Relaxed point defects in AuGaO2 (P63/mmc)

Each is one defect in a periodic cell, named by the atoms that it adds and removes. Nearby atoms may have rearranged, and its site needn't be the most stable one. Unless it was free, the lattice is the bulk crystal's, which may come from another functional.

One Ga vacancy (Au24Ga23O48), relaxed in r2SCAN:
95
Lattice="-9.0083 -5.2009 0 9.0083 -5.2009 0 0 0 12.3201" pbc="T T T"
O -4.486 -6.084 0.984
O -1.508 -6.067 0.984
O 1.51 -6.067 0.984
O 4.488 -6.084 0.984
O -5.995 -3.476 1.009
O -3.012 -3.497 0.984
O 0.001 -3.494 1.009
O 3.014 -3.497 0.984
O 5.996 -3.476 1.009
O 0.001 -8.494 1.059
O -1.664 -0.976 1.059
O 1.666 -0.976 1.059
Au 0.001 -8.647 3.057
Au -4.495 -6.086 3.053
Au -1.501 -6.074 3.053
Au 1.503 -6.074 3.053
Au 4.497 -6.086 3.053
Au -6.008 -3.484 3.067
Au -3.009 -3.487 3.053
Au 0.001 -3.478 3.067
Au 3.011 -3.487 3.053
Au 6.01 -3.484 3.067
Au -1.532 -0.9 3.057
Au 1.534 -0.9 3.057
O 0.001 -8.69 5.153
O -4.504 -6.082 5.155
O -1.5 -6.083 5.155
O 1.502 -6.083 5.155
O 4.506 -6.082 5.155
O -6.006 -3.483 5.16
O -3.001 -3.482 5.155
O 0.001 -3.48 5.16
O 3.003 -3.482 5.155
O 6.008 -3.483 5.16
O -1.494 -0.878 5.153
O 1.496 -0.878 5.153
Ga -1.498 -7.82 6.152
Ga 1.5 -7.82 6.152
Ga -6.009 -5.216 6.152
Ga -3.002 -5.216 6.151
Ga 0.001 -5.216 6.151
Ga 3.004 -5.216 6.151
Ga 6.011 -5.216 6.152
Ga -4.503 -2.615 6.151
Ga -1.498 -2.612 6.151
Ga 1.5 -2.611 6.151
Ga 4.505 -2.615 6.152
Ga 0.001 -0.015 6.152
O 0.001 -6.951 7.143
O -3.001 -6.95 7.148
O 3.003 -6.95 7.148
O -4.504 -4.349 7.148
O -1.5 -4.348 7.148
O 1.502 -4.348 7.148
O 4.506 -4.349 7.148
O -3 -1.748 7.143
O 0.001 -1.741 7.15
O 3.002 -1.748 7.143
O -7.512 -4.353 7.15
O 7.514 -4.353 7.15
Au 0.001 -6.954 9.236
Au -7.474 -4.331 9.246
Au 7.476 -4.331 9.246
Au 0.001 -1.785 9.246
Au -2.998 -1.746 9.236
Au 3 -1.746 9.236
Au -3.009 -6.944 9.25
Au 3.011 -6.944 9.25
Au -1.501 -4.358 9.25
Au 1.503 -4.358 9.25
Au -4.495 -4.345 9.25
Au 4.497 -4.345 9.25
O -7.342 -4.254 11.244
O 7.344 -4.254 11.244
O 0.001 -1.937 11.244
O -3.012 -6.935 11.319
O 0.001 -6.938 11.294
O 3.014 -6.935 11.319
O -1.508 -4.365 11.319
O 1.51 -4.365 11.319
O -4.486 -4.348 11.319
O 4.488 -4.348 11.319
O -3.012 -1.754 11.294
O 3.014 -1.754 11.294
Ga -1.457 -7.891 12.311
Ga 1.459 -7.891 12.312
Ga -6.091 -5.216 12.312
Ga -3.002 -5.216 12.312
Ga 0.001 -5.216 12.312
Ga 3.004 -5.216 12.312
Ga 6.093 -5.216 12.312
Ga -4.503 -2.615 12.312
Ga 4.505 -2.615 12.312
Ga -1.457 -2.541 12.311
Ga 1.459 -2.541 12.312
